Relaxed structures from a DFT study of the reaction SiH3CH3(g) → SiH2CH3* + H* (dissociative adsorption; SiH2CH3 goes to the Si atom and H to the Ga atom) at the two atoms of one dimer (bare Si and bare Ga) on clean Si(001)-2×1

They can include metastable forms and reference structures, such as a clean host or a free molecule. Learned potentials proposed many of the starting structures, and made any amorphous part.

A slab (CGaH38Si112, net moment 1 μB), relaxed in r2SCAN+rVV10 with the first 64 atoms held:
152
Lattice="15.3748 0 0 0 15.3748 0 0 0 27.5" pbc="T T F"
H 1.922 0.789 6
H 5.766 0.789 6
H 9.609 0.789 6
H 13.453 0.789 6
H 1.922 3.055 6
H 5.766 3.055 6
H 9.609 3.055 6
H 13.453 3.055 6
H 1.922 4.633 6
H 5.766 4.633 6
H 9.609 4.633 6
H 13.453 4.633 6
H 1.922 6.899 6
H 5.766 6.899 6
H 9.609 6.899 6
H 13.453 6.899 6
H 1.922 8.476 6
H 5.766 8.476 6
H 9.609 8.476 6
H 13.453 8.476 6
H 1.922 10.742 6
H 5.766 10.742 6
H 9.609 10.742 6
H 13.453 10.742 6
H 1.922 12.32 6
H 5.766 12.32 6
H 9.609 12.32 6
H 13.453 12.32 6
H 1.922 14.586 6
H 5.766 14.586 6
H 9.609 14.586 6
H 13.453 14.586 6
Si 1.922 1.922 6.968
Si 5.766 1.922 6.968
Si 9.609 1.922 6.968
Si 13.453 1.922 6.968
Si 1.922 5.766 6.968
Si 5.766 5.766 6.968
Si 9.609 5.766 6.968
Si 13.453 5.766 6.968
Si 1.922 9.609 6.968
Si 5.766 9.609 6.968
Si 9.609 9.609 6.968
Si 13.453 9.609 6.968
Si 1.922 13.453 6.968
Si 5.766 13.453 6.968
Si 9.609 13.453 6.968
Si 13.453 13.453 6.968
Si 0 1.922 8.327
Si 3.844 1.922 8.327
Si 7.687 1.922 8.327
Si 11.531 1.922 8.327
Si 0 5.766 8.327
Si 3.844 5.766 8.327
Si 7.687 5.766 8.327
Si 11.531 5.766 8.327
Si 0 9.609 8.327
Si 3.844 9.609 8.327
Si 7.687 9.609 8.327
Si 11.531 9.609 8.327
Si 0 13.453 8.327
Si 3.844 13.453 8.327
Si 7.687 13.453 8.327
Si 11.531 13.453 8.327
Si 11.59 0 9.685
Si 15.348 0.001 9.688
Si 3.861 3.841 9.681
Si 7.646 3.847 9.687
Si 11.562 3.846 9.681
Si 15.32 3.839 9.672
Si 3.901 7.688 9.677
Si 7.669 7.688 9.688
Si 11.575 7.687 9.694
Si 15.343 7.686 9.69
Si 3.864 11.533 9.685
Si 7.635 11.528 9.69
Si 11.541 11.53 9.691
Si 15.322 11.537 9.671
Si 3.901 15.373 9.677
Si 7.67 15.371 9.682
Si 1.948 0.001 10.937
Si 1.894 3.842 10.938
Si 1.945 7.69 10.933
Si 1.894 11.534 10.939
Si 9.633 15.37 10.946
Si 9.605 3.861 10.952
Si 9.622 7.685 10.972
Si 9.58 11.511 10.976
Si 5.745 3.839 11.123
Si 13.447 3.831 11.127
Si 5.783 7.692 11.133
Si 5.74 11.533 11.14
Si 13.44 11.551 11.115
Si 5.788 15.364 11.127
Si 13.472 0.012 11.154
Si 13.461 7.678 11.155
Si 9.679 1.928 12.249
Si 1.917 1.92 12.267
Si 1.92 5.768 12.258
Si 9.658 5.772 12.309
Si 1.925 9.609 12.263
Si 9.584 9.588 12.325
Si 1.92 13.456 12.266
Si 9.61 13.451 12.288
Si 5.747 1.914 12.52
Si 13.451 5.734 12.544
Si 5.748 5.754 12.522
Si 5.76 9.615 12.546
Si 13.484 9.641 12.509
Si 13.453 13.455 12.548
Si 13.428 1.931 12.568
Si 5.766 13.456 12.552
Si 7.802 1.922 13.72
Si 3.736 1.807 13.799
Si 11.398 1.942 13.831
Si 0.096 2.03 13.8
Si 0.105 5.649 13.791
Si 11.47 5.589 13.839
Si 7.77 5.797 13.76
Si 3.732 5.874 13.786
Si 3.737 9.499 13.796
Si 0.112 9.722 13.794
Si 7.759 9.663 13.827
Si 11.496 9.67 13.783
Si 0.105 13.35 13.803
Si 7.785 13.343 13.825
Si 3.736 13.559 13.801
Si 11.437 13.586 13.826
Si 0.985 0.005 14.538
Si 2.852 3.842 14.518
Si 0.981 7.683 14.524
Si 2.854 11.528 14.533
Si 10.487 11.602 14.524
Si 8.76 15.333 14.535
Si 8.723 3.852 14.695
Ga 10.678 7.642 14.705
Si 8.282 7.705 15.004
Si 10.964 0.056 15.222
Si 0.636 3.842 15.255
Si 11.013 3.776 15.302
Si 3.209 7.683 15.254
Si 0.632 11.532 15.257
Si 8.273 11.514 15.252
Si 3.213 15.371 15.265
H 5.655 4.155 15.881
H 8.005 3.824 16.348
H 6.218 1.245 16.426
Si 6.572 3.637 16.922
C 6.329 1.847 17.329
H 7.165 1.457 17.912
H 5.416 1.728 17.917
H 6.601 4.53 18.103

A slab (CGaH38Si112, net moment 1 μB), relaxed in r2SCAN+rVV10 with the first 64 atoms held:
152
Lattice="15.3748 0 0 0 15.3748 0 0 0 27.5" pbc="T T F"
H 1.922 0.789 6
H 5.766 0.789 6
H 9.609 0.789 6
H 13.453 0.789 6
H 1.922 3.055 6
H 5.766 3.055 6
H 9.609 3.055 6
H 13.453 3.055 6
H 1.922 4.633 6
H 5.766 4.633 6
H 9.609 4.633 6
H 13.453 4.633 6
H 1.922 6.899 6
H 5.766 6.899 6
H 9.609 6.899 6
H 13.453 6.899 6
H 1.922 8.476 6
H 5.766 8.476 6
H 9.609 8.476 6
H 13.453 8.476 6
H 1.922 10.742 6
H 5.766 10.742 6
H 9.609 10.742 6
H 13.453 10.742 6
H 1.922 12.32 6
H 5.766 12.32 6
H 9.609 12.32 6
H 13.453 12.32 6
H 1.922 14.586 6
H 5.766 14.586 6
H 9.609 14.586 6
H 13.453 14.586 6
Si 1.922 1.922 6.968
Si 5.766 1.922 6.968
Si 9.609 1.922 6.968
Si 13.453 1.922 6.968
Si 1.922 5.766 6.968
Si 5.766 5.766 6.968
Si 9.609 5.766 6.968
Si 13.453 5.766 6.968
Si 1.922 9.609 6.968
Si 5.766 9.609 6.968
Si 9.609 9.609 6.968
Si 13.453 9.609 6.968
Si 1.922 13.453 6.968
Si 5.766 13.453 6.968
Si 9.609 13.453 6.968
Si 13.453 13.453 6.968
Si 0 1.922 8.327
Si 3.844 1.922 8.327
Si 7.687 1.922 8.327
Si 11.531 1.922 8.327
Si 0 5.766 8.327
Si 3.844 5.766 8.327
Si 7.687 5.766 8.327
Si 11.531 5.766 8.327
Si 0 9.609 8.327
Si 3.844 9.609 8.327
Si 7.687 9.609 8.327
Si 11.531 9.609 8.327
Si 0 13.453 8.327
Si 3.844 13.453 8.327
Si 7.687 13.453 8.327
Si 11.531 13.453 8.327
Si 3.908 0 9.681
Si 7.673 0 9.686
Si 11.6 0 9.68
Si 15.361 0 9.686
Si 3.863 3.841 9.681
Si 7.633 3.844 9.689
Si 11.541 3.843 9.689
Si 15.318 3.838 9.672
Si 3.906 7.687 9.679
Si 7.665 7.688 9.687
Si 11.578 7.688 9.689
Si 15.352 7.688 9.686
Si 3.863 11.534 9.681
Si 7.634 11.53 9.69
Si 11.542 11.531 9.689
Si 15.318 11.536 9.673
Si 1.955 -0.001 10.943
Si 9.646 0.001 10.937
Si 1.893 3.84 10.934
Si 1.95 7.688 10.936
Si 1.895 11.535 10.935
Si 9.581 3.858 10.97
Si 9.623 7.691 10.96
Si 9.582 11.516 10.972
Si 5.792 0 11.139
Si 13.485 -0.001 11.143
Si 5.736 3.839 11.136
Si 13.436 3.828 11.119
Si 5.784 7.688 11.141
Si 13.47 7.689 11.14
Si 5.736 11.535 11.136
Si 13.435 11.545 11.121
Si 1.92 1.923 12.268
Si 9.614 1.917 12.275
Si 1.922 5.762 12.258
Si 9.575 5.785 12.301
Si 1.924 9.613 12.26
Si 9.582 9.593 12.311
Si 1.921 13.451 12.269
Si 9.614 13.459 12.273
Si 5.763 1.918 12.547
Si 13.454 1.921 12.549
Si 13.475 5.741 12.514
Si 5.759 5.755 12.539
Si 5.761 9.619 12.54
Si 13.473 9.633 12.52
Si 5.763 13.456 12.547
Si 13.454 13.452 12.552
Si 3.736 1.815 13.805
Si 11.435 1.784 13.819
Si 0.104 2.028 13.805
Si 7.789 2.014 13.805
Si 0.109 5.648 13.79
Si 7.762 5.709 13.812
Si 11.466 5.734 13.764
Si 3.735 5.87 13.791
Si 3.737 9.505 13.792
Si 11.472 9.639 13.785
Si 0.112 9.725 13.789
Si 7.763 9.667 13.815
Si 0.106 13.34 13.806
Si 7.79 13.361 13.802
Si 3.737 13.56 13.804
Si 11.431 13.585 13.816
Si 8.689 0 14.545
Si 2.853 3.845 14.536
Si 10.488 3.776 14.502
Si 0.987 7.686 14.511
Si 2.855 11.53 14.539
Si 10.488 11.596 14.513
Si 0.985 15.372 14.539
Ga 10.605 7.684 14.855
Si 8.198 7.687 14.995
Si 8.281 3.851 15.228
Si 3.206 7.687 15.245
Si 8.277 11.527 15.23
Si 3.209 0 15.26
Si 0.625 3.844 15.266
Si 0.629 11.526 15.269
Si 10.916 15.372 15.288
H 13.644 7.808 16.102
H 12.781 4.933 16.625
H 11.3 7.637 16.657
Si 12.717 7.341 17.161
C 12.873 5.531 17.532
H 13.856 5.325 17.963
H 12.111 5.208 18.243
H 12.833 8.202 18.361

A slab (CGaH38Si112, net moment 1 μB), relaxed in r2SCAN+rVV10 with the first 64 atoms held:
152
Lattice="15.3748 0 0 0 15.3748 0 0 0 27.5" pbc="T T F"
H 1.922 0.789 6
H 5.766 0.789 6
H 9.609 0.789 6
H 13.453 0.789 6
H 1.922 3.055 6
H 5.766 3.055 6
H 9.609 3.055 6
H 13.453 3.055 6
H 1.922 4.633 6
H 5.766 4.633 6
H 9.609 4.633 6
H 13.453 4.633 6
H 1.922 6.899 6
H 5.766 6.899 6
H 9.609 6.899 6
H 13.453 6.899 6
H 1.922 8.476 6
H 5.766 8.476 6
H 9.609 8.476 6
H 13.453 8.476 6
H 1.922 10.742 6
H 5.766 10.742 6
H 9.609 10.742 6
H 13.453 10.742 6
H 1.922 12.32 6
H 5.766 12.32 6
H 9.609 12.32 6
H 13.453 12.32 6
H 1.922 14.586 6
H 5.766 14.586 6
H 9.609 14.586 6
H 13.453 14.586 6
Si 1.922 1.922 6.968
Si 5.766 1.922 6.968
Si 9.609 1.922 6.968
Si 13.453 1.922 6.968
Si 1.922 5.766 6.968
Si 5.766 5.766 6.968
Si 9.609 5.766 6.968
Si 13.453 5.766 6.968
Si 1.922 9.609 6.968
Si 5.766 9.609 6.968
Si 9.609 9.609 6.968
Si 13.453 9.609 6.968
Si 1.922 13.453 6.968
Si 5.766 13.453 6.968
Si 9.609 13.453 6.968
Si 13.453 13.453 6.968
Si 0 1.922 8.327
Si 3.844 1.922 8.327
Si 7.687 1.922 8.327
Si 11.531 1.922 8.327
Si 0 5.766 8.327
Si 3.844 5.766 8.327
Si 7.687 5.766 8.327
Si 11.531 5.766 8.327
Si 0 9.609 8.327
Si 3.844 9.609 8.327
Si 7.687 9.609 8.327
Si 11.531 9.609 8.327
Si 0 13.453 8.327
Si 3.844 13.453 8.327
Si 7.687 13.453 8.327
Si 11.531 13.453 8.327
Si 3.906 0 9.682
Si 7.671 0 9.685
Si 11.598 0 9.68
Si 15.359 0 9.687
Si 3.861 3.84 9.681
Si 7.634 3.845 9.69
Si 11.54 3.844 9.689
Si 15.316 3.839 9.674
Si 3.908 7.687 9.677
Si 7.67 7.687 9.689
Si 11.579 7.687 9.688
Si 15.352 7.687 9.686
Si 3.865 11.535 9.678
Si 7.635 11.53 9.691
Si 11.541 11.531 9.689
Si 15.316 11.536 9.673
Si 1.953 0.002 10.945
Si 9.644 -0.001 10.935
Si 1.892 3.841 10.935
Si 1.953 7.687 10.932
Si 1.896 11.54 10.929
Si 9.582 3.858 10.974
Si 9.63 7.687 10.965
Si 9.584 11.514 10.974
Si 5.791 0 11.14
Si 13.482 0 11.143
Si 5.734 3.838 11.134
Si 13.432 3.828 11.122
Si 5.786 7.688 11.14
Si 13.469 7.687 11.139
Si 5.736 11.538 11.134
Si 13.432 11.546 11.121
Si 1.931 9.617 12.246
Si 1.918 1.925 12.271
Si 9.61 1.914 12.275
Si 1.924 5.764 12.258
Si 9.584 5.782 12.314
Si 9.586 9.591 12.315
Si 1.919 13.452 12.27
Si 9.611 13.458 12.273
Si 5.76 1.918 12.548
Si 13.471 5.742 12.52
Si 5.756 5.754 12.536
Si 5.758 9.622 12.534
Si 13.471 9.631 12.519
Si 5.761 13.457 12.548
Si 13.447 1.921 12.552
Si 13.449 13.453 12.552
Si 3.734 1.818 13.806
Si 11.426 1.778 13.818
Si 0.1 2.031 13.805
Si 7.785 2.012 13.805
Si 0.11 5.649 13.788
Si 7.757 5.705 13.808
Si 11.473 5.733 13.793
Si 3.736 5.872 13.792
Si 3.736 9.508 13.787
Si 11.474 9.636 13.797
Si 0.122 9.726 13.768
Si 7.758 9.671 13.808
Si 0.102 13.338 13.804
Si 7.788 13.363 13.804
Si 3.735 13.56 13.807
Si 11.427 13.593 13.816
Si 8.69 0 14.549
Si 2.85 3.848 14.537
Si 10.489 3.772 14.512
Si 0.993 7.686 14.499
Si 2.848 11.53 14.536
Si 10.491 11.599 14.513
Si 0.978 15.372 14.537
Ga 10.588 7.682 14.864
Si 8.185 7.688 14.979
Si 8.277 3.849 15.225
Si 3.209 7.692 15.245
Si 8.279 11.526 15.227
Si 3.199 0.002 15.258
Si 0.622 3.847 15.267
Si 0.617 11.519 15.265
Si 10.917 15.372 15.301
H 13.935 8.479 16.024
H 11.129 7.562 16.698
H 14.056 6.985 16.972
C 13.818 8.05 17.022
Si 12.084 8.315 17.622
H 11.65 9.728 17.588
H 14.537 8.537 17.683
H 11.819 7.71 18.948
